Relaxed structures from a DFT study of these cases:
- a bilayer of α-In2Se3 (fourfold side up) on α-In2Se3 (fourfold side down) in AbBcA BaCcB stacking; at +4% biaxial strain, sites lettered from the bottom, anions in capitals
- a bilayer of α-In2Se3 (fourfold side up) on α-In2Se3 (fourfold side down) midway between AbBcA BaCcB and AbBcA CbAaC stacking; at +4% biaxial strain, sites lettered from the bottom, anions in capitals
- a bilayer of α-In2Se3 (fourfold side up) on α-In2Se3 (fourfold side down) in AbBcA AcBbA stacking; at +4% biaxial strain, sites lettered from the bottom, anions in capitals
- a bilayer of α-In2Se3 (fourfold side up) on α-In2Se3 (fourfold side down) sliding from AbBcA BaCcB to AbBcA CbAaC stacking; at +4% biaxial strain, sites lettered from the bottom, anions in capitals
- a bilayer of α-In2Se3 (fourfold side up) on α-In2Se3 (fourfold side down) with its upper layer shifted 1/6 of the cell's long diagonal from AbBcA AcBbA stacking; at +4% biaxial strain, sites lettered from the bottom, anions in capitals
- a bilayer of α-In2Se3 (fourfold side up) on α-In2Se3 (fourfold side down) with its upper layer shifted 5/12 of the cell's long diagonal from AbBcA AcBbA stacking; at +4% biaxial strain, sites lettered from the bottom, anions in capitals

They can include metastable forms, forms that only their symmetry keeps from distorting, and reference structures, such as a clean host or a free molecule. Many lattices were held, and may come from another functional.

A free-standing sheet (2 In and 3 Se atoms), relaxed in r2SCAN+rVV10:
5
Lattice="3.6276 -2.0944 0 3.6276 2.0944 0 0 0 21" pbc="T T F"
Se 0 0 7.225
In 2.418 0 8.379
Se 2.418 0 10.896
In 4.837 0 12.532
Se 0 0 13.776

A free-standing sheet (4 In and 6 Se atoms), relaxed in r2SCAN+rVV10:
10
Lattice="3.6276 -2.0944 0 3.6276 2.0944 0 0 0 31" pbc="T T F"
Se 0 0 6.985
In 2.418 0 8.14
Se 2.418 0 10.657
In 4.837 0 12.292
Se 0 0 13.538
Se 0 0 17.462
In 4.837 0 18.708
Se 2.418 0 20.343
In 2.418 0 22.86
Se 0 0 24.015

A free-standing sheet (4 In and 6 Se atoms), relaxed in r2SCAN+rVV10 with the layers' lateral shift held:
10
Lattice="3.6276 -2.0944 0 3.6276 2.0944 0 0 0 31" pbc="T T F"
Se 0.172 0 7.286
In 2.598 0 8.44
Se 2.379 0 10.949
In 4.69 0 12.594
Se 7.088 0 13.839
Se 1.354 0 17.164
In 6.186 0 18.408
Se 3.681 0 20.05
In 3.455 0 22.558
Se 1.044 0 23.712

A free-standing sheet (4 In and 6 Se atoms), relaxed in r2SCAN+rVV10:
10
Lattice="3.6276 -2.0944 0 3.6276 2.0944 0 0 0 31" pbc="T T F"
Se 0 0 7.474
In 2.418 0 8.628
Se 2.418 0 11.145
In 4.837 0 12.78
Se 0 0 14.022
Se 2.418 0 16.978
In 0 0 18.221
Se 4.837 0 19.854
In 4.837 0 22.372
Se 2.418 0 23.526

A free-standing sheet (4 In and 6 Se atoms), relaxed in r2SCAN+rVV10 with the layers' lateral shift held:
10
Lattice="3.6276 -2.0944 0 3.6276 2.0944 0 0 0 31" pbc="T T F"
Se 7.18 0 7.439
In 2.339 0 8.593
Se 2.44 0 11.108
In 4.899 0 12.744
Se 0.071 0 13.987
Se 2.979 0 17.013
In 0.561 0 18.256
Se 5.427 0 19.891
In 5.494 0 22.408
Se 3.073 0 23.562

A free-standing sheet (4 In and 6 Se atoms), relaxed in r2SCAN+rVV10 with the layers' lateral shift held:
10
Lattice="3.6276 -2.0944 0 3.6276 2.0944 0 0 0 31" pbc="T T F"
Se 7.232 0 7.389
In 2.394 0 8.543
Se 2.425 0 11.061
In 4.855 0 12.695
Se 0.024 0 13.939
Se 3.652 0 17.061
In 1.227 0 18.305
Se 6.052 0 19.939
In 6.021 0 22.457
Se 3.604 0 23.611

A free-standing sheet (2 In and 3 Se atoms), relaxed in r2SCAN+rVV10:
5
Lattice="3.6022 -2.0944 0 3.6022 2.0944 0 0 0 21" pbc="T T F"
Se 0.015 0 7.215
In 2.424 0 8.378
Se 2.395 0 10.893
In 4.786 0 12.534
Se 7.192 0 13.785

A free-standing sheet (2 In and 3 Se atoms), relaxed in r2SCAN+rVV10:
5
Lattice="3.653 -2.0944 0 3.653 2.0944 0 0 0 21" pbc="T T F"
Se 7.288 0 7.233
In 2.41 0 8.38
Se 2.443 0 10.897
In 4.891 0 12.528
Se 0.016 0 13.767

A free-standing sheet (2 In and 3 Se atoms), relaxed in rev-vdW-DF2:
5
Lattice="3.6537 -2.1094 0 3.6537 2.1094 0 0 0 21" pbc="T T F"
Se 0 0 7.188
In 2.436 0 8.367
Se 2.436 0 10.913
In 4.872 0 12.543
Se 0 0 13.812

A free-standing sheet (4 In and 6 Se atoms), relaxed in rev-vdW-DF2:
10
Lattice="3.6537 -2.1094 0 3.6537 2.1094 0 0 0 31" pbc="T T F"
Se 0 0 6.974
In 2.436 0 8.152
Se 2.436 0 10.7
In 4.872 0 12.329
Se 0 0 13.602
Se 0 0 17.398
In 4.872 0 18.671
Se 2.436 0 20.3
In 2.436 0 22.848
Se 0 0 24.026

A free-standing sheet (4 In and 6 Se atoms), relaxed in rev-vdW-DF2 with the layers' lateral shift held:
10
Lattice="3.6537 -2.1094 0 3.6537 2.1094 0 0 0 31" pbc="T T F"
Se 0.221 0 7.314
In 2.667 0 8.492
Se 2.388 0 11.026
In 4.686 0 12.672
Se 7.089 0 13.947
Se 1.392 0 17.058
In 6.255 0 18.332
Se 3.719 0 19.97
In 3.447 0 22.505
Se 1.019 0 23.684

A free-standing sheet (4 In and 6 Se atoms), relaxed in rev-vdW-DF2:
10
Lattice="3.6537 -2.1094 0 3.6537 2.1094 0 0 0 31" pbc="T T F"
Se 0 0 7.475
In 2.436 0 8.652
Se 2.436 0 11.201
In 4.872 0 12.828
Se 0 0 14.1
Se 2.436 0 16.899
In 0 0 18.174
Se 4.872 0 19.798
In 4.872 0 22.348
Se 2.436 0 23.526

A free-standing sheet (4 In and 6 Se atoms), relaxed in rev-vdW-DF2 with the layers' lateral shift held:
10
Lattice="3.6537 -2.1094 0 3.6537 2.1094 0 0 0 31" pbc="T T F"
Se 7.214 0 7.452
In 2.338 0 8.63
Se 2.465 0 11.175
In 4.947 0 12.803
Se 0.086 0 14.076
Se 3.001 0 16.923
In 0.568 0 18.198
Se 5.468 0 19.823
In 5.53 0 22.371
Se 3.093 0 23.548

A free-standing sheet (4 In and 6 Se atoms), relaxed in rev-vdW-DF2 with the layers' lateral shift held:
10
Lattice="3.6537 -2.1094 0 3.6537 2.1094 0 0 0 31" pbc="T T F"
Se 7.278 0 7.399
In 2.405 0 8.575
Se 2.445 0 11.125
In 4.893 0 12.75
Se 0.03 0 14.025
Se 3.683 0 16.975
In 1.24 0 18.25
Se 6.099 0 19.875
In 6.058 0 22.425
Se 3.624 0 23.601

A free-standing sheet (2 In and 3 Se atoms), relaxed in rev-vdW-DF2:
5
Lattice="3.6281 -2.1094 0 3.6281 2.1094 0 0 0 21" pbc="T T F"
Se 0.014 0 7.179
In 2.44 0 8.365
Se 2.41 0 10.911
In 4.821 0 12.546
Se 7.245 0 13.821

A free-standing sheet (2 In and 3 Se atoms), relaxed in rev-vdW-DF2:
5
Lattice="3.6793 -2.1094 0 3.6793 2.1094 0 0 0 21" pbc="T T F"
Se 7.346 0 7.197
In 2.434 0 8.368
Se 2.46 0 10.915
In 4.92 0 12.539
Se 0.01 0 13.803

A free-standing sheet (2 In and 3 Se atoms), relaxed in optB86b-vdW:
5
Lattice="3.6452 -2.1046 0 3.6452 2.1046 0 0 0 21" pbc="T T F"
Se 0 0 7.187
In 2.43 0 8.369
Se 2.43 0 10.913
In 4.86 0 12.542
Se 0 0 13.813

A free-standing sheet (4 In and 6 Se atoms), relaxed in optB86b-vdW:
10
Lattice="3.6452 -2.1046 0 3.6452 2.1046 0 0 0 31" pbc="T T F"
Se 0 0 6.974
In 2.43 0 8.156
Se 2.43 0 10.701
In 4.86 0 12.33
Se 0 0 13.605
Se 0 0 17.395
In 4.86 0 18.67
Se 2.43 0 20.299
In 2.43 0 22.844
Se 0 0 24.026

A free-standing sheet (4 In and 6 Se atoms), relaxed in optB86b-vdW with the layers' lateral shift held:
10
Lattice="3.6452 -2.1046 0 3.6452 2.1046 0 0 0 31" pbc="T T F"
Se 0.231 0 7.316
In 2.671 0 8.498
Se 2.377 0 11.027
In 4.667 0 12.674
Se 7.065 0 13.95
Se 1.397 0 17.056
In 6.251 0 18.331
Se 3.718 0 19.969
In 3.425 0 22.499
Se 1.005 0 23.681

A free-standing sheet (4 In and 6 Se atoms), relaxed in optB86b-vdW:
10
Lattice="3.6452 -2.1046 0 3.6452 2.1046 0 0 0 31" pbc="T T F"
Se 0 0 7.471
In 2.43 0 8.652
Se 2.43 0 11.198
In 4.86 0 12.825
Se 0 0 14.097
Se 2.43 0 16.901
In 0 0 18.177
Se 4.86 0 19.802
In 4.86 0 22.348
Se 2.43 0 23.53

A free-standing sheet (4 In and 6 Se atoms), relaxed in optB86b-vdW with the layers' lateral shift held:
10
Lattice="3.6452 -2.1046 0 3.6452 2.1046 0 0 0 31" pbc="T T F"
Se 7.193 0 7.443
In 2.329 0 8.625
Se 2.462 0 11.167
In 4.938 0 12.795
Se 0.089 0 14.069
Se 2.992 0 16.93
In 0.563 0 18.206
Se 5.453 0 19.831
In 5.521 0 22.376
Se 3.089 0 23.558

A free-standing sheet (4 In and 6 Se atoms), relaxed in optB86b-vdW with the layers' lateral shift held:
10
Lattice="3.6452 -2.1046 0 3.6452 2.1046 0 0 0 31" pbc="T T F"
Se 7.26 0 7.393
In 2.398 0 8.574
Se 2.44 0 11.12
In 4.883 0 12.746
Se 0.03 0 14.022
Se 3.675 0 16.978
In 1.238 0 18.254
Se 6.085 0 19.88
In 6.043 0 22.426
Se 3.615 0 23.607

A free-standing sheet (2 In and 3 Se atoms), relaxed in optB86b-vdW:
5
Lattice="3.6197 -2.1046 0 3.6197 2.1046 0 0 0 21" pbc="T T F"
Se 0.015 0 7.178
In 2.435 0 8.368
Se 2.404 0 10.91
In 4.81 0 12.545
Se 7.228 0 13.822

A free-standing sheet (2 In and 3 Se atoms), relaxed in optB86b-vdW:
5
Lattice="3.6707 -2.1046 0 3.6707 2.1046 0 0 0 21" pbc="T T F"
Se 7.328 0 7.196
In 2.427 0 8.37
Se 2.455 0 10.915
In 4.91 0 12.538
Se 0.01 0 13.804

A free-standing sheet (4 In and 6 Se atoms), relaxed in LDA:
10
Lattice="3.5861 -2.0704 0 3.5861 2.0704 0 0 0 31" pbc="T T F"
Se 0 0 7.134
In 2.391 0 8.288
Se 2.391 0 10.795
In 4.781 0 12.383
Se 0 0 13.631
Se 0 0 17.369
In 4.781 0 18.617
Se 2.391 0 20.205
In 2.391 0 22.712
Se 0 0 23.866

A free-standing sheet (4 In and 6 Se atoms), relaxed in LDA with the layers' lateral shift held:
10
Lattice="3.5861 -2.0704 0 3.5861 2.0704 0 0 0 31" pbc="T T F"
Se 0.192 0 7.484
In 2.589 0 8.638
Se 2.345 0 11.134
In 4.624 0 12.733
Se 6.984 0 13.987
Se 1.34 0 17.018
In 6.111 0 18.269
Se 3.64 0 19.862
In 3.417 0 22.361
Se 1.032 0 23.514

A free-standing sheet (4 In and 6 Se atoms), relaxed in LDA:
10
Lattice="3.5861 -2.0704 0 3.5861 2.0704 0 0 0 31" pbc="T T F"
Se 0 0 7.676
In 2.391 0 8.827
Se 2.391 0 11.336
In 4.781 0 12.92
Se 0 0 14.173
Se 2.391 0 16.826
In 0 0 18.081
Se 4.781 0 19.663
In 4.781 0 22.174
Se 2.391 0 23.325

A free-standing sheet (4 In and 6 Se atoms), relaxed in LDA with the layers' lateral shift held:
10
Lattice="3.5861 -2.0704 0 3.5861 2.0704 0 0 0 31" pbc="T T F"
Se 7.077 0 7.649
In 2.291 0 8.8
Se 2.422 0 11.306
In 4.857 0 12.893
Se 0.088 0 14.146
Se 2.955 0 16.853
In 0.567 0 18.108
Se 5.369 0 19.691
In 5.416 0 22.201
Se 3.025 0 23.352

A free-standing sheet (4 In and 6 Se atoms), relaxed in LDA with the layers' lateral shift held:
10
Lattice="3.5861 -2.0704 0 3.5861 2.0704 0 0 0 31" pbc="T T F"
Se 7.138 0 7.599
In 2.355 0 8.749
Se 2.402 0 11.259
In 4.806 0 12.841
Se 0.034 0 14.097
Se 3.62 0 16.903
In 1.22 0 18.159
Se 5.988 0 19.741
In 5.941 0 22.251
Se 3.552 0 23.401

A free-standing sheet (2 In and 3 Se atoms), relaxed in LDA:
5
Lattice="3.561 -2.0704 0 3.561 2.0704 0 0 0 21" pbc="T T F"
Se 0.006 0 7.244
In 2.387 0 8.407
Se 2.368 0 10.912
In 4.739 0 12.506
Se 7.118 0 13.756

A free-standing sheet (2 In and 3 Se atoms), relaxed in LDA:
5
Lattice="3.6112 -2.0704 0 3.6112 2.0704 0 0 0 21" pbc="T T F"
Se 7.21 0 7.264
In 2.389 0 8.41
Se 2.415 0 10.916
In 4.829 0 12.499
Se 0.009 0 13.736

A free-standing sheet (4 In and 6 Se atoms), relaxed in r2SCAN+rVV10 with the layers' lateral shift held:
10
Lattice="3.6276 -2.0944 0 3.6276 2.0944 0 0 0 31" pbc="T T F"
Se 3.613 1.981 7.344
In 2.403 -0.12 8.499
Se 2.419 0.03 11.011
In 4.848 0.098 12.65
Se 3.646 -1.989 13.895
Se 3.646 0.418 17.105
In 1.221 0.426 18.35
Se 6.046 0.493 19.989
In 6.031 0.643 22.501
Se 3.613 0.637 23.656
